Relaxed structures from a DFT study of N on O's site in amorphous Ga-Zn oxide (Ga:Zn = 2:1)

They can include metastable forms and reference structures, such as a clean host or a free molecule. Learned potentials proposed many of the starting structures, and made any amorphous part.

A periodic cell (Ga48NO95Zn24, charge -1), relaxed in HSE06:
168
Lattice="12.835 0 0 0 12.835 0 0 0 12.835" pbc="T T T"
Ga 12.286 6.324 0.016
O 1.153 12.815 0.001
Ga 4.958 2.185 0.062
Ga 9.175 7.992 0.06
O 1.405 9.975 0.215
Ga 10.921 3.168 0.276
O 9.245 3.684 0.335
O 3.721 8.268 0.392
O 6.71 2.499 0.482
O 9.38 9.816 0.636
O 11.59 12.087 0.558
O 8.977 0.283 0.661
Ga 1.877 1.434 0.767
O 2.959 5.393 0.809
O 10.85 7.172 0.842
O 5.62 6.016 0.868
Ga 3.243 9.969 0.857
O 0.749 6.916 1.128
Ga 0.237 11.117 1.142
O 3.604 1.738 1.198
Ga 7.556 1.15 1.521
Ga 4.03 6.855 1.505
O 8.523 7.009 1.521
O 6.196 12.794 1.599
O 12.026 9.705 1.887
Zn 10.615 0.363 1.981
O 11.097 2.465 1.999
Ga 6.856 6.659 2.066
Zn 1.782 5.19 2.346
Ga 0.077 8.126 2.296
Ga 10.246 9.977 2.282
O 0.96 1.637 2.407
O 5.595 7.935 2.536
Ga 10.113 6.881 2.595
O 3.596 10.594 2.565
O 12.744 4.757 2.664
O 1.001 11.608 2.782
O 8.152 2.175 2.892
O 5.067 3.853 2.869
Ga 12.638 2.981 2.952
O 9.873 11.62 2.959
Zn 5.011 12.058 2.955
Zn 3.682 2.408 3.071
Zn 9.628 3.39 3.104
O 3.281 6.471 3.171
O 1.502 8.67 3.335
Zn 6.822 3.531 3.378
O 9.552 8.646 3.359
O 7.273 5.507 3.459
O 11.785 7.288 3.48
O 10.172 5.25 3.56
Ga 0.526 0.3 3.676
Ga 2.111 10.353 3.672
N 2.57 3.816 3.83
O 11.553 0.571 3.916
O 4.489 0.841 3.869
Ga 4.1 4.941 3.98
Ga 5.683 9.026 3.972
O 6.126 10.812 4.039
Ga 12.077 5.667 4.307
Zn 2.062 7.283 4.553
Ga 10.176 12.02 4.739
O 12.593 3.087 4.804
O 7.084 8.082 4.907
Ga 8.732 8.948 4.978
Ga 6.794 6.213 5.071
O 6.679 2.802 5.222
O 9.643 3.068 5.171
Ga 1.411 3.87 5.247
O 0.921 5.728 5.172
O 4.372 9.007 5.235
O 1.34 0.504 5.276
Ga 5.437 1.417 5.301
O 5.023 5.847 5.347
O 8.667 10.78 5.313
O 2.161 10.586 5.442
Zn 9.633 4.96 5.538
Zn 11.238 1.89 5.591
Ga 6.959 11.369 5.601
O 11.482 11.262 5.746
O 9.5 0.581 5.844
Ga 8.223 2.013 5.866
O 6.812 0.338 5.981
O 11.262 5.79 6.075
Ga 2.868 0.684 6.283
O 7.964 5.546 6.314
Ga 3.939 10.508 6.251
O 4.24 12.319 6.293
O 4.061 2.124 6.351
O 2.501 7.336 6.445
Zn 4.424 7.451 6.408
O 9.567 8.427 6.481
Zn 0.14 12.306 6.551
O 12.611 8.543 6.685
Zn 11.055 9.691 6.753
Zn 1.498 9.276 6.906
O 1.847 3.921 7.043
O 6.003 10.61 7.057
O 11.892 0.993 7.281
Ga 1.94 5.779 7.307
Ga 12.009 6.947 7.296
Zn 9.991 0.004 7.636
O 8.091 2.844 7.679
Zn 9.065 7.256 7.849
O 3.077 10.088 7.839
Zn 5.692 12.462 7.827
O 1.976 0.519 7.913
Ga 7.481 4.631 7.881
Zn 4.726 2.982 7.96
O 5.523 7.484 7.976
O 0.516 11.057 8.043
O 5.699 4.591 8.322
O 0.503 6.236 8.392
Zn 1.846 2.517 8.493
Zn 6.026 9.27 8.483
O 10.445 10.987 8.486
O 10.857 7.513 8.632
O 8.039 12.563 8.568
Ga 2.303 11.611 8.658
O 5.934 1.422 8.753
O 3.019 5.968 8.822
O 8.271 5.935 8.918
Ga 7.825 1.555 9.035
Ga 4.834 6.104 8.981
Ga 11.875 1.414 9.075
O 10.063 1.342 9.195
O 4.167 12.23 9.289
O 3.498 2.525 9.448
Ga 12.091 11.048 9.373
O 7.766 9.678 9.536
Ga 8.825 11.161 9.49
O 0.189 2.724 9.617
Ga 4.495 1.098 9.951
Ga 1.459 6.496 10.017
O 12.315 12.714 10.196
Ga 11.345 7.895 10.322
O 5.192 9.367 10.396
O 2.02 10.979 10.396
O 12.283 9.584 10.519
O 2.183 8.085 10.644
Zn 8.183 6.506 10.735
Zn 3.975 10.907 10.707
O 8.076 1.985 10.819
O 4.914 6.389 10.8
O 1.66 4.888 10.931
Zn 9.702 0.942 11.109
O 12.638 6.866 11.098
O 9.581 11.798 11.066
Ga 0.349 3.591 11.214
O 9.81 7.571 11.205
Ga 6.872 9.432 11.188
Ga 1.226 9.545 11.202
Zn 4.029 8.028 11.311
O 7.286 4.868 11.435
O 5.018 0.847 11.661
O 11.392 1.806 11.921
Ga 12.372 0.226 12.018
O 4.545 3.764 11.989
Ga 5.641 5.289 12.047
O 7.433 7.915 11.991
Ga 7.885 3.285 12.086
O 7.132 10.99 12.122
Ga 2.804 4.3 12.252
O 12.039 4.464 12.404
O 1.572 2.866 12.463
O 4.128 11.05 12.585
Ga 8.827 11.421 12.708
Zn 5.67 12.118 12.731
